Crystal record: YPt2Ag3 (Imm2)

This crystal was modelled from YPt2Au3 (Imm2; itself a constructed crystal) by replacing Au by Ag.

Our DFT code relaxed the cell in r2SCAN, with our DFT code's soft PAW datasets, plane waves to 500 eV, Gaussian smearing of 0.1 eV. A copy was also relaxed with PBEsol (our DFT code).

Computing times, on virtual CPUs of a shared Intel Xeon server
Method | k-points | One run
r2SCAN (our DFT code) | 10×10×10 | 3.6 min on 2 CPUs
PBEsol (our DFT code) | 10×10×10 | 4 min on 1 CPU
MS1 (VASP) | 10×10×10 | not given
r2SCAN+SOC (our DFT code) | 10×10×10 | 2.4 min on 6 CPUs
HISS (our DFT code) | 8×8×8 | 2.8 min on 8 CPUs
HSE06 (our DFT code) | 8×8×8 | 2.6 min on 8 CPUs
One run is the wall time to compute the 6-atom cell from scratch, at fixed geometry with those k-points, plus any analysis of its bands, orbitals and charges, which differs between methods.

The plasma energy is the unscreened one, from the bands' slopes on the Fermi surface, which was sampled on a fine grid of its own, and not on the k-mesh. It is not the plasmon's energy, which is shifted by transitions between bands. Among metals that have been measured, Drude fits to optical data mostly come within 10% of such values for simple and noble metals. They are up to about 40% lower for transition metals and their compounds, and lower still for strongly correlated ones. The mean over directions is a root mean square. Spin-orbit coupling can matter with Pt: in tests on metals with 5d elements, it lowered the plasma energy by 5% typically and 17% at most. The resistivity is only the part that phonons cause in a perfect, ordered crystal, by the Boltzmann equation with harmonic phonons and no thermal expansion. In tests, half of 74 compounds measured 1.1 to 2 times r2SCAN's value, or 1.2 to 2.1 times PBEsol's, in part from their defects. A quarter measured more, carbides often several times as much, and a few about a third less than was computed. Spin-orbit coupling is left out, and can matter with Pt: in tests with Ta, W, Re, Ir and Pt, leaving it out put the resistivity 4 to 36% low. The mean over directions is the inverse of the mean conductivity, and is near a polycrystal's value.

Formation energy (eV/atom): r2SCAN gives −0.500, PBEsol gives −0.453
Volume per atom (Å³): r2SCAN gives 18.50, PBEsol gives 18.01
Resistivity from phonons at 300 K (mean over directions), in μΩ cm: r2SCAN gives 24.2, PBEsol gives 24.4
Drude plasma energy (mean over directions), in eV: r2SCAN gives 3.92, PBEsol gives 3.80

It has no band gap in r2SCAN. It has none in HISS or HSE06 either.

At 0 K, r2SCAN finds no imaginary vibration in a supercell of 48 atoms, though the machine-learned potential MACE-MPA-0 finds a vibration that is very soft or unstable.

The crystal is orthorhombic (Imm2). Its primitive cell in POSCAR format:
YPt2Ag3
1.0
-2.6459 2.7539 3.8084
2.6459 -2.7539 3.8084
2.6459 2.7539 -3.8084
Y Pt Ag
1 2 3
Direct
0.9977 0.9977 0
0.887 0.6377 0.2493
0.3884 0.6377 0.7507
0.7555 0.2555 0.5
0.3879 0.1392 0.7513
0.3879 0.6366 0.2487